Relaxed point defects in Sr7W4O19 (C2/m)

Each is one defect in a periodic cell, named by the atoms that it adds and removes. Nearby atoms may have rearranged, and its site needn't be the most stable one. Unless it was free, the lattice is the bulk crystal's, which may come from another functional.

Fe in place of one Sr atom (FeO57Sr20W12, charge +3, atomic moments summing to 3 μB), loosely relaxed in HSE06:
90
Lattice="-1.4903 0 10.3351 6.8641 -8.3953 0.0038 6.8641 8.3953 0.0038" pbc="T T T"
Sr 6.897 -2.7 0.024
O 6.885 0.012 0.023
Sr 6.864 2.676 0.016
O 7.246 5.953 0.023
O 7.194 -5.877 0.167
Sr 9.523 0.047 0.918
Sr 2.799 2.944 0.913
Sr 2.836 -2.912 0.999
O 2.527 0.043 0.964
O 9.386 -2.786 1.139
O 9.397 2.782 1.148
O 5.138 4.29 1.142
O 5.1 -4.261 1.192
O 11.978 -1.415 1.277
O 11.936 1.429 1.337
O 5.021 -1.403 1.409
O 5 1.382 1.402
W 6.156 -5.571 1.831
W 6.086 -0.003 1.849
W 6.177 5.593 1.832
O 7.628 4.365 2.104
O 7.581 -4.292 2.213
O 7.574 -1.329 2.244
O 7.535 1.38 2.24
O 7.477 7.111 2.546
O 7.458 -7.136 2.635
W 2.046 0.005 2.676
W 8.876 -2.783 2.913
W 8.866 2.786 2.913
O 3.04 -4.224 3.511
Sr 5.272 -2.815 3.545
O 2.968 -1.328 3.537
Sr 12.123 0.016 3.476
Sr 5.229 2.778 3.518
O 3.039 4.215 3.506
O 5.707 -5.517 3.623
O 9.954 -1.471 3.578
O 2.967 1.298 3.595
O 9.905 1.455 3.589
O 5.693 5.506 3.584
O 5.729 0.002 3.673
O 7.669 -2.807 4.409
O 7.616 2.912 4.359
Sr 8.102 -0.042 4.606
Sr 8.076 -5.604 4.715
Sr 8.076 5.588 4.734
Sr 4.11 -5.535 5.572
O 0.376 -0.304 5.607
Sr 4.128 -0.049 5.573
Sr 4.105 5.466 5.569
O 4.702 -2.928 6.016
O 4.654 2.958 5.987
O 11.773 0.231 6.082
O 2.444 -1.529 6.599
O 6.564 -0.045 6.635
O 9.186 1.308 6.595
O 6.393 -5.29 6.653
O 9.422 -1.337 6.686
O 2.437 1.431 6.697
O 6.393 5.251 6.668
O 9.22 -4.246 6.817
Sr 7.089 -2.785 6.809
Sr 7.053 2.723 6.777
O 9.269 4.17 6.875
Fe -0.53 -0.268 7.202
W 3.394 -2.799 7.424
W 10.21 0.106 7.449
W 3.377 2.76 7.407
O 4.92 7.228 8.048
O 4.638 -1.239 8.103
O 4.829 1.46 8.078
O 4.414 -6.731 8.198
O 0.403 -1.323 8.337
W 6.048 -5.537 8.404
O 4.695 -4.199 8.422
W 6.131 -0.007 8.422
O 0.024 1.154 8.419
O 4.552 4.506 8.392
W 6.126 5.457 8.469
O 7.181 -1.424 8.946
O 7.285 -4.383 9.049
O 7.276 1.314 8.981
O 7.226 4.172 9.016
O 9.646 -0.107 9.137
Sr 2.516 -0.002 9.094
O 2.753 -2.668 9.154
O 2.841 2.645 9.16
Sr 9.445 2.88 9.435
Sr 9.385 -2.752 9.46
Sr 12.123 0.059 10.323

Fe in place of one Sr atom (FeO57Sr20W12, charge +2, atomic moments summing to 3.8 μB), loosely relaxed in HSE06:
90
Lattice="-1.4903 0 10.3351 6.8641 -8.3953 0.0038 6.8641 8.3953 0.0038" pbc="T T T"
Sr 6.903 -2.703 0.036
O 6.895 0.028 0.036
Sr 6.874 2.699 0.013
O 7.215 5.95 0.022
O 7.203 -5.894 0.169
O 2.552 0.035 0.946
Sr 2.812 2.943 0.909
Sr 2.831 -2.909 0.991
Sr 9.561 0.056 0.956
O 5.127 4.302 1.139
O 5.106 -4.274 1.196
O 9.401 -2.791 1.151
O 9.404 2.8 1.155
O 11.972 -1.401 1.298
O 11.942 1.42 1.346
O 5.038 -1.408 1.427
O 5.009 1.397 1.426
W 6.166 -5.589 1.833
W 6.177 5.605 1.824
W 6.089 0.006 1.851
O 7.613 4.352 2.106
O 7.577 -4.28 2.212
O 7.591 -1.319 2.249
O 7.543 1.387 2.249
O 7.502 7.109 2.528
O 7.482 -7.133 2.617
W 2.066 0.005 2.657
W 8.877 -2.786 2.923
W 8.862 2.802 2.922
O 3.037 -4.208 3.523
Sr 5.284 -2.828 3.548
O 2.983 -1.324 3.531
Sr 5.25 2.802 3.521
O 3.037 4.21 3.522
O 5.72 -5.532 3.628
O 9.954 -1.476 3.601
Sr 12.192 0.005 3.552
O 2.983 1.298 3.581
O 9.906 1.467 3.587
O 5.699 5.52 3.583
O 5.745 0.004 3.684
O 7.665 -2.805 4.416
O 7.62 2.914 4.374
Sr 8.099 -0.038 4.615
Sr 8.086 -5.653 4.752
Sr 8.071 5.659 4.783
O 0.276 -0.285 5.541
Sr 4.094 -5.556 5.583
Sr 4.141 -0.05 5.572
Sr 4.086 5.48 5.588
O 4.713 -2.937 6.015
O 11.616 0.243 6.045
O 4.655 2.955 5.971
O 6.386 -5.292 6.641
O 2.502 -1.532 6.637
O 9.143 1.299 6.616
O 6.372 5.206 6.636
O 9.336 -1.356 6.742
O 6.562 -0.05 6.65
O 2.482 1.427 6.711
O 9.212 -4.262 6.812
Sr 7.072 -2.798 6.827
Sr 7.036 2.728 6.795
O 9.28 4.165 6.895
Fe -0.595 -0.272 6.999
W 3.408 2.777 7.422
W 3.427 -2.823 7.453
W 10.168 0.084 7.462
O 4.87 7.216 7.999
O 4.662 -1.237 8.129
O 4.87 1.488 8.082
O 4.394 -6.706 8.19
O 0.378 -1.361 8.272
W 6.063 -5.575 8.396
O 4.727 -4.178 8.426
W 6.143 -0.004 8.442
O 0.019 1.145 8.38
O 4.546 4.499 8.366
W 6.14 5.502 8.436
O 7.298 -4.41 9.047
O 7.196 -1.421 8.969
Sr 2.405 -0.022 8.955
O 7.295 1.316 9.002
O 7.229 4.208 9.019
O 2.772 -2.674 9.178
O 9.663 -0.088 9.183
O 2.85 2.623 9.166
Sr 9.445 2.889 9.437
Sr 9.402 -2.741 9.45
Sr 12.118 0.047 10.271

Fe in place of one Sr atom (FeO57Sr20W12, charge +1, atomic moments summing to 4.8 μB), loosely relaxed in HSE06:
90
Lattice="-1.4903 0 10.3351 6.8641 -8.3953 0.0038 6.8641 8.3953 0.0038" pbc="T T T"
Sr 6.915 -2.778 0.034
O 6.853 0.01 0.012
Sr 6.95 2.788 0.005
O 7.147 5.928 0.021
O 6.986 -5.74 0.098
Sr 2.761 -2.89 0.896
Sr 2.673 2.875 0.89
Sr 9.626 -0.012 0.963
O 2.514 -0.065 1.125
O 4.991 -4.285 1.237
O 9.373 -2.82 1.161
O 9.369 2.771 1.152
O 5.135 4.262 1.151
O 11.882 -1.433 1.289
O 5.06 -1.412 1.401
O 4.966 1.339 1.376
O 11.899 1.385 1.402
W 6.145 5.619 1.805
W 6.093 -5.592 1.858
W 6.11 0.001 1.89
O 7.462 -4.189 2.213
O 7.619 -1.25 2.232
O 7.458 1.439 2.235
O 7.639 4.398 2.157
O 7.541 -6.958 2.426
O 7.374 7.144 2.48
W 1.975 -0.018 2.836
W 8.835 -2.806 2.928
W 8.842 2.79 2.924
Sr 5.215 -2.838 3.529
O 2.953 -1.387 3.54
Sr 5.199 2.803 3.488
O 2.976 4.186 3.529
O 3.039 -4.272 3.575
O 9.924 -1.499 3.598
Sr 12.199 -0.016 3.61
O 2.993 1.28 3.634
O 9.851 1.423 3.57
O 5.659 5.494 3.575
O 5.686 -5.559 3.665
O 5.722 -0.024 3.695
O 7.616 -2.768 4.413
O 7.592 2.886 4.383
Sr 8.085 -5.679 4.738
Sr 8.09 -0.042 4.663
Sr 8.079 5.561 4.678
O 0.736 -0.001 4.88
Sr 4.111 -5.629 5.641
Sr 4.185 0.008 5.643
Sr 4.048 5.567 5.601
O 4.574 2.741 5.938
O 4.649 -2.841 5.961
O 11.424 0.015 5.99
O 2.414 -1.461 6.613
O 6.363 5.298 6.554
O 6.453 -5.406 6.666
O 9.134 -1.344 6.731
Fe 1.078 -0.125 6.681
O 6.543 0.043 6.674
O 9.208 -4.31 6.795
O 9.158 1.355 6.753
Sr 6.989 2.807 6.827
O 9.226 4.244 6.828
Sr 7.006 -2.833 6.852
O 2.325 1.332 6.858
W 10.186 -0.009 7.368
W 3.462 -2.862 7.486
W 3.447 2.821 7.509
O 4.612 -6.802 8.133
O 4.727 -1.318 8.095
O 4.517 6.75 8.089
O 0.288 -1.179 8.233
O 4.697 1.343 8.15
O 4.661 4.164 8.244
O 4.615 -4.165 8.307
W 6.111 5.708 8.313
W 6.142 -5.675 8.439
W 6.146 0.001 8.471
O 0.381 1.397 8.878
O 7.147 -4.237 9.038
O 7.244 -1.354 9.007
O 7.219 1.4 8.995
O 7.193 4.381 8.982
O 2.733 -2.546 9.139
O 9.755 0.029 9.177
O 2.768 2.713 9.205
Sr 9.456 -2.784 9.428
Sr 9.477 2.713 9.408
Sr 2.767 0.054 9.462
Sr 12.13 0.034 10.268

Fe in place of one Sr atom (FeO57Sr20W12, atomic moments summing to 3.9 μB), relaxed in HSE06:
90
Lattice="-1.4903 0 10.3351 6.8641 -8.3953 0.0038 6.8641 8.3953 0.0038" pbc="T T T"
Sr 6.885 -2.785 0.008
O 6.844 -0.001 0.011
O 7.103 5.884 0.033
O 6.936 -5.7 0.085
Sr 2.738 -2.876 0.911
Sr 9.62 -0.008 0.933
Sr 2.665 2.859 0.88
O 9.375 -2.815 1.166
O 2.483 -0.091 1.159
O 9.375 2.769 1.156
O 5.101 4.266 1.174
O 4.983 -4.263 1.283
O 11.875 -1.423 1.316
O 5.03 -1.399 1.399
O 4.969 1.351 1.37
O 11.882 1.395 1.398
W 6.134 5.621 1.816
W 6.089 -5.594 1.857
W 6.098 0.001 1.877
O 7.484 -4.216 2.219
O 7.582 -1.287 2.234
O 7.482 1.4 2.23
O 7.598 4.339 2.16
O 7.525 -6.968 2.37
O 7.409 7.068 2.451
W 8.831 -2.801 2.928
W 1.961 -0.012 2.901
W 8.837 2.79 2.921
Sr 5.221 -2.829 3.527
Sr 5.201 2.819 3.486
O 2.983 4.207 3.547
O 3.019 -4.254 3.565
O 9.907 -1.483 3.596
O 2.984 -1.363 3.584
Sr 12.207 -0.005 3.587
O 3.012 1.317 3.595
O 9.861 1.44 3.586
O 5.66 5.495 3.597
O 5.692 -5.567 3.674
O 5.713 -0.011 3.69
O 7.608 -2.778 4.42
O 7.588 2.858 4.389
Sr 8.081 -5.663 4.719
O 0.795 0.028 4.705
Sr 8.09 -0.023 4.662
Sr 8.079 5.575 4.681
Sr 4.149 0.025 5.645
Sr 4.07 5.584 5.619
Sr 4.122 -5.606 5.651
O 4.591 2.762 5.939
O 4.657 -2.894 5.954
O 11.451 -0.009 5.974
Fe 0.862 -0.136 6.636
O 6.411 5.333 6.565
O 6.493 -5.424 6.665
O 2.432 -1.489 6.653
O 9.144 -1.329 6.728
O 6.546 0.04 6.667
O 9.227 -4.253 6.815
O 2.339 1.401 6.838
O 9.184 1.357 6.751
Sr 6.988 2.815 6.837
O 9.227 4.214 6.839
Sr 7.003 -2.813 6.858
W 10.215 -0.007 7.372
W 3.43 -2.835 7.453
W 3.407 2.798 7.473
O 4.655 -6.849 8.116
O 4.769 -1.361 8.087
O 4.694 1.315 8.142
O 4.529 6.757 8.088
O 4.705 4.166 8.235
O 4.636 -4.215 8.283
W 6.111 5.676 8.339
W 6.134 -5.64 8.436
O 0.285 -1.21 8.358
W 6.14 0.004 8.465
O 7.165 -4.218 9.037
O 7.259 -1.336 9.021
O 0.377 1.444 8.957
O 7.217 1.401 8.995
O 7.221 4.372 9.012
O 2.793 -2.603 9.165
O 9.766 0.032 9.176
O 2.815 2.739 9.208
Sr 9.479 -2.803 9.41
Sr 2.684 0.038 9.423
Sr 9.506 2.75 9.393
Sr 12.179 0.031 10.268
Sr 5.425 2.795 10.324

Fe in place of one Sr atom (FeO57Sr20W12, charge -1, atomic moments summing to 2.9 μB), loosely relaxed in HSE06:
90
Lattice="-1.4903 0 10.3351 6.8641 -8.3953 0.0038 6.8641 8.3953 0.0038" pbc="T T T"
O 7.086 5.866 0.035
O 6.905 -5.663 0.077
Sr 2.737 -2.862 0.88
Sr 9.618 -0.009 0.89
Sr 2.649 2.846 0.874
O 9.373 -2.829 1.166
O 2.453 -0.135 1.167
O 9.373 2.757 1.159
O 5.12 4.24 1.19
O 4.957 -4.284 1.308
O 11.849 -1.447 1.306
O 5.049 -1.424 1.414
O 4.934 1.323 1.365
O 11.901 1.373 1.418
W 6.13 5.623 1.819
W 6.092 -5.603 1.864
W 6.092 0 1.873
O 7.434 -4.152 2.221
O 7.624 -1.23 2.218
O 7.428 1.459 2.216
O 7.631 4.378 2.171
O 7.583 -6.897 2.332
O 7.359 7.101 2.435
W 8.824 -2.799 2.925
W 1.954 -0.019 2.932
W 8.827 2.789 2.918
Sr 5.217 -2.848 3.524
Sr 5.202 2.81 3.481
O 2.956 4.193 3.54
O 3.026 -4.281 3.591
O 9.916 -1.501 3.609
O 2.977 -1.386 3.573
Sr 12.191 -0.022 3.589
O 3.034 1.301 3.594
O 9.832 1.419 3.57
O 5.653 5.476 3.601
O 5.707 -5.596 3.687
O 5.718 -0.018 3.688
O 7.598 -2.735 4.413
O 7.584 2.868 4.393
O 0.82 0.032 4.654
Sr 8.104 -0.04 4.685
Sr 8.078 5.562 4.686
Sr 8.109 -5.675 4.761
Sr 4.06 5.565 5.629
Sr 4.119 -5.618 5.655
Sr 4.143 0.037 5.654
O 4.667 -2.913 5.945
O 4.602 2.766 5.931
O 11.47 -0.001 5.964
O 2.425 -1.5 6.631
O 6.425 5.363 6.566
O 6.491 -5.438 6.669
O 9.156 -1.329 6.734
Fe 0.873 -0.108 6.717
O 6.546 0.058 6.663
O 9.215 -4.234 6.781
O 2.304 1.378 6.815
O 9.208 1.36 6.757
Sr 7.012 2.811 6.838
O 9.232 4.214 6.831
Sr 7.038 -2.815 6.859
W 3.441 -2.823 7.44
W 10.248 -0.017 7.39
W 3.416 2.793 7.476
O 4.677 -6.874 8.121
O 4.775 -1.38 8.057
O 4.691 1.304 8.137
O 4.554 6.835 8.108
O 4.709 4.222 8.227
O 4.64 -4.24 8.275
W 6.097 5.654 8.347
W 6.12 -5.628 8.438
O 0.294 -1.207 8.396
W 6.121 0.013 8.456
O 7.172 -4.215 9.04
O 7.246 -1.336 9.033
O 7.22 1.403 9.005
O 0.368 1.458 9.002
O 7.244 4.361 9.03
O 2.818 -2.599 9.161
O 9.753 0.055 9.185
O 2.821 2.749 9.212
Sr 9.473 -2.815 9.393
Sr 2.643 0.047 9.41
Sr 9.502 2.741 9.374
Sr 5.391 -2.786 10.333
O 5.325 -0.002 10.332
Sr 12.216 0.016 10.256
Sr 5.434 2.8 10.31

Fe in place of one Sr atom (FeO57Sr20W12, charge -2, atomic moments summing to 2.1 μB), loosely relaxed in HSE06:
90
Lattice="-1.4903 0 10.3351 6.8641 -8.3953 0.0038 6.8641 8.3953 0.0038" pbc="T T T"
Sr 6.895 -2.797 0.015
O 6.859 0 0.019
Sr 6.897 2.798 0.018
Sr 2.684 -2.827 0.904
Sr 9.626 -0.001 0.916
Sr 2.683 2.828 0.903
O 2.451 0.001 1.081
O 5.032 -4.263 1.21
O 9.376 -2.801 1.158
O 9.376 2.803 1.158
O 5.032 4.266 1.209
O 11.869 -1.399 1.345
O 11.867 1.401 1.345
O 5.04 -1.377 1.394
O 5.042 1.38 1.394
W 6.126 -5.621 1.843
W 6.127 5.623 1.844
W 6.164 0.001 1.946
O 7.528 -6.933 2.245
O 7.508 -4.237 2.173
O 7.563 -1.332 2.236
O 7.566 1.33 2.237
O 7.507 4.236 2.174
O 7.529 6.934 2.248
W 8.811 -2.811 2.915
W 1.974 0.001 2.899
W 8.811 2.812 2.916
Sr 5.184 -2.843 3.491
O 3.044 -1.354 3.531
O 3.044 1.358 3.53
Sr 5.184 2.847 3.491
O 5.688 -5.57 3.639
O 2.986 -4.201 3.571
O 9.89 -1.472 3.603
Sr 12.114 0.002 3.558
O 9.892 1.476 3.606
O 2.987 4.204 3.572
O 5.689 5.571 3.64
O 5.742 0.001 3.734
O 7.577 -2.812 4.402
O 0.788 0.004 4.384
O 7.577 2.813 4.402
Sr 8.09 -5.676 4.733
Sr 8.146 0.002 4.7
Sr 8.091 5.679 4.736
Sr 4.041 -5.6 5.617
Sr 4.124 0.001 5.647
Sr 4.042 5.607 5.616
O 4.602 -2.763 5.944
O 11.394 -0.005 5.921
O 4.603 2.764 5.945
O 6.39 -5.321 6.6
O 6.388 5.322 6.601
O 2.312 -1.407 6.704
O 9.137 -1.344 6.742
O 6.525 0.002 6.669
O 9.139 1.346 6.741
O 2.313 1.415 6.703
O 9.215 -4.251 6.801
Sr 7.014 -2.799 6.837
Sr 7.016 2.802 6.837
O 9.209 4.255 6.795
Fe 1.014 0.003 7.292
W 10.223 0.001 7.383
W 3.405 -2.783 7.472
W 3.406 2.786 7.472
O 4.577 -6.831 8.062
O 4.71 -1.332 8.133
O 4.706 1.333 8.133
O 4.573 6.824 8.065
O 4.63 -4.184 8.252
O 4.632 4.18 8.256
W 6.06 -5.604 8.38
W 6.062 5.607 8.381
W 6.124 0 8.469
O 0.299 -1.334 8.629
O 0.3 1.337 8.63
O 7.198 -4.28 9.015
O 7.233 -1.377 9.011
O 7.23 1.381 9.009
O 7.199 4.284 9.015
O 2.762 -2.624 9.185
O 9.744 0.001 9.184
O 2.76 2.627 9.184
Sr 9.485 -2.772 9.427
Sr 9.487 2.771 9.428
Sr 2.847 0 9.645
O 5.468 -5.737 10.321
Sr 12.22 0.001 10.262
O 5.471 5.739 10.323
